Relaxed structures from a DFT study of a regular Zn-O bond near the interface of amorphous HfO2 on amorphous InGaZn4O7

They can include metastable forms and reference structures, such as a clean host or a free molecule. Learned potentials proposed many of the starting structures, and made any amorphous part.

A reaction's end (Ga11H2Hf40In11O157Zn44), relaxed in HSE06:
265
Lattice="11 0 0 0 11 0 0 0 26.5684" pbc="T T T"
O 4.384 8.645 0.04
O 2.94 6.51 0.61
O 10.953 7.125 0.571
In 2.105 2.602 0.65
H 6.897 2.943 0.774
O 6.717 8.969 0.949
O 9.804 9.56 0.938
Zn 0.218 10.95 1.046
Zn 7.334 7.119 1.157
Zn 5.519 2.017 1.307
O 1.432 4.433 1.336
Zn 2.836 8.412 1.315
O 6.162 5.565 1.391
O 5.218 0.099 1.461
H 7.805 1.971 1.48
O 1.882 10.02 1.503
In 8.009 10.461 1.525
Zn 4.4 6.079 1.926
O 0.123 1.67 2.034
Zn 3.375 0.049 2.164
O 8.241 1.44 2.189
Zn 10.223 7.979 2.21
O 2.858 1.915 2.478
Zn 5.553 9.246 2.552
O 9.006 4.163 2.711
Zn 7.003 4.327 2.677
Ga 9.655 2.488 2.792
O 5.478 3.2 2.817
O 8.466 7.31 2.803
O 4.242 7.883 2.787
Zn 1.495 5.162 3.109
O 7.122 10.072 3.549
O 3.458 5.505 3.611
Zn 1.216 1.811 3.652
O 0.174 6.509 3.654
In 3.788 3.311 3.877
O 10.339 9.182 3.962
O 4.084 10.519 3.98
In 9.06 5.76 4.137
Zn 5.817 0.303 4.426
O 1.755 3.568 4.405
O 10.047 1.893 4.535
Ga 3.724 7.166 4.483
Zn 8.27 8.753 4.462
O 7.14 4.876 4.625
O 2.253 8.364 4.662
Zn 10.223 10.971 4.722
Ga 0.468 7.933 4.798
O 1.397 0.349 5.092
O 5.01 2.071 5.149
Ga 2.824 10.057 5.187
Zn 6.399 3.366 5.495
O 8.28 7.231 5.679
O 5.098 7.432 5.651
Zn 1.03 4.681 5.907
O 10.039 4.975 5.86
Zn 9.588 3.074 6.102
Zn 6.538 6.149 6.064
O 8.951 10.432 6.098
O 2.301 6.02 6.437
O 6.086 10.854 6.384
O 0.077 7.915 6.583
Ga 1.227 1.369 6.659
O 7.803 2.428 6.749
Zn 5.412 8.994 6.772
Zn 4.705 1.246 6.851
O 0.481 2.999 6.933
O 5.386 4.54 6.898
O 3.443 9.65 6.888
Ga 7.743 0.518 6.958
In 9.464 6.57 7.328
Zn 10.217 9.562 7.361
O 2.868 1.189 7.473
Zn 3.717 5.271 7.525
O 0.165 0.285 7.707
Zn 1.89 7.506 7.683
O 7.66 5.526 8.007
In 6.609 3.664 8.432
O 6.369 8.338 8.376
O 5.288 2.023 8.545
Ga 2.701 10.454 8.482
Zn 0.681 3.9 8.726
O 10.718 5.591 8.728
O 7.744 0.257 8.764
O 9.424 8.401 8.755
O 1.5 9.066 8.819
O 3.525 6.883 8.908
O 2.641 4.135 8.959
Zn 3.344 2.341 9.238
Ga 0.281 0.917 9.445
Zn 4.658 8.353 9.491
In 6.761 6.46 9.623
O 4.223 10.248 9.626
Zn 5.772 0.539 9.665
O 10.732 2.588 9.814
In 7.737 9.341 9.81
O 2.068 0.736 9.864
O 5.393 4.889 10.054
In 10.973 8.952 10.297
Zn 8.298 1.347 10.439
O 7.398 3.112 10.409
O 10.151 10.877 10.398
In 3.35 5.494 10.492
Ga 10.303 5.924 10.462
O 8.458 6.117 10.877
O 6.096 7.988 10.875
O 0.549 7.129 11.049
O 4.103 2.072 11.063
O 6.949 10.973 11.112
Zn 5.601 3.333 11.378
O 8.97 8.865 11.493
Zn 8.453 4.263 11.626
In 3.345 10.968 11.555
O 10.448 4.549 11.702
Zn 10.788 2.616 11.774
O 1.61 9.787 11.935
O 2.325 4.595 12.104
O 3.738 6.916 12.081
Zn 2.071 7.936 12.159
O 9.105 1.589 12.307
Zn 9.444 10.61 12.264
Zn 2.767 2.659 12.409
Zn 8.324 7.385 12.539
Ga 5.189 7.951 12.588
O 4.743 9.74 12.595
O 1.04 1.809 12.973
Zn 6.4 10.779 12.964
Zn 0.573 5.427 13.079
O 5.155 4.004 13.183
O 6.575 7.037 13.424
O 3.734 0.927 13.477
O 8.184 4.086 13.545
Zn 3.486 5.076 13.669
Zn 1.054 10.846 13.702
O 6.545 1.613 13.796
O 1.404 7.1 13.764
Ga 8.276 2.256 13.868
O 9.565 6.637 13.866
O 10.216 9.954 13.909
Zn 6.498 5.095 13.957
Zn 10.751 8.093 14.348
O 7.196 9.596 14.318
O 2.961 3.182 14.401
O 10.928 4.23 14.621
Zn 4.091 10.255 14.619
Hf 4.813 2.232 14.699
O 4.543 8.196 14.717
O 2.196 9.719 14.888
Hf 1.14 2.664 14.983
O 9.297 1.507 15.197
Hf 9.264 5.224 15.31
Hf 2.598 7.702 15.392
Hf 8.777 10.295 15.432
O 3.094 5.744 15.479
Hf 6.542 7.846 15.536
O 0.966 0.841 15.627
O 7.257 5.883 15.605
O 4.784 0.681 16.032
O 5.081 3.761 16.07
O 0.668 7.905 16.145
O 8.496 8.316 16.126
O 8.156 3.74 16.209
O 7.56 0.425 16.605
O 10.281 9.941 16.689
O 1.834 3.29 16.796
Hf 1.331 10.224 16.87
O 5.389 6.555 17.021
O 5.897 9.087 17.037
O 9.791 5.976 17.076
Hf 8.723 2.074 17.223
Hf 3.358 4.637 17.178
O 2.937 8.737 17.152
Hf 6.582 4.705 17.366
Hf 10.161 7.951 17.504
Hf 5.839 0.06 17.69
O 10.232 3.476 18.032
O 1.939 0.644 18.097
Hf 4.489 7.918 18.177
O 10.119 0.99 18.29
O 7.236 2.853 18.333
O 2.975 6.235 18.402
Hf 0.889 2.254 18.47
O 4.877 4.273 18.516
O 0.486 9.232 18.644
O 7.69 5.837 18.744
O 8.803 8.63 18.936
O 4.692 9.878 18.978
O 7.439 0.258 19.072
O 5.086 1.479 19.228
O 2.291 3.793 19.17
Hf 9.579 5.087 19.16
O 0.173 6.653 19.214
Hf 9.298 10.604 19.589
O 5.591 7.388 19.849
Hf 4.148 3.233 20.098
Hf 1.782 5.623 20.12
Hf 7.647 7.603 20.237
Hf 7.188 1.995 20.338
O 0.564 1.945 20.442
O 8.649 3.614 20.371
Hf 1.096 8.834 20.456
Hf 4.361 10.984 20.579
O 10.918 4.63 20.748
O 2.406 10.324 20.693
O 2.65 7.496 20.787
O 8.959 1.127 20.864
O 8.94 6.342 20.959
O 10.832 10.343 21.039
O 3.308 1.682 21.149
O 5.876 3.44 21.083
O 3.412 4.825 21.294
O 8.321 9.485 21.268
O 6.139 0.536 21.491
Hf 10.018 2.756 21.549
Hf 4.678 7.359 21.709
O 4.792 9.409 21.832
Hf 1.534 0.81 21.858
O 10.958 7.906 22.03
O 6.745 7.879 22.139
O 1.321 5.809 22.391
Hf 10.144 5.904 22.508
Hf 6.704 9.931 22.587
O 7.793 2.552 22.679
O 1.411 2.96 22.706
O 5.654 5.885 22.724
Hf 9.959 9.879 22.905
O 10.769 1.064 23.029
Hf 6.415 4.058 22.965
O 1.377 9.692 23.036
O 10.173 3.941 23.218
Hf 2.654 4.375 23.209
O 3.606 7.526 23.413
Hf 1.56 7.629 23.442
O 4.489 3.417 23.526
O 8.208 5.49 23.523
O 8.275 10.885 23.512
O 2.546 0.833 23.678
O 8.872 8.278 23.797
Hf 7.102 7.109 24.158
O 5.69 0.751 24.38
O 6.139 8.978 24.447
Hf 0.289 2.525 24.526
O 10.938 6.779 24.491
Hf 7.704 1.478 24.592
Hf 4.004 1.811 24.74
O 2.401 5.779 24.751
O 6.929 3.497 24.928
Zn 8.96 4.196 24.932
O 10.691 9.831 24.881
Hf 1.793 10.426 24.977
O 2.215 3.17 25.088
O 9.403 2.18 25.245
O 5.617 6.152 25.332
O 2.055 8.432 25.29
Hf 3.906 7.159 25.434
O 10.821 4.249 25.696
Hf 9.871 8.151 25.679
O 3.62 0.026 25.786
O 0.972 1.062 26.033
O 8.191 7.085 25.959
Hf 5.556 10.213 26.055
O 7.352 0.303 26.267
Hf 1.044 5.669 26.334
Zn 5.93 4.36 26.377
O 4.288 2.766 26.529
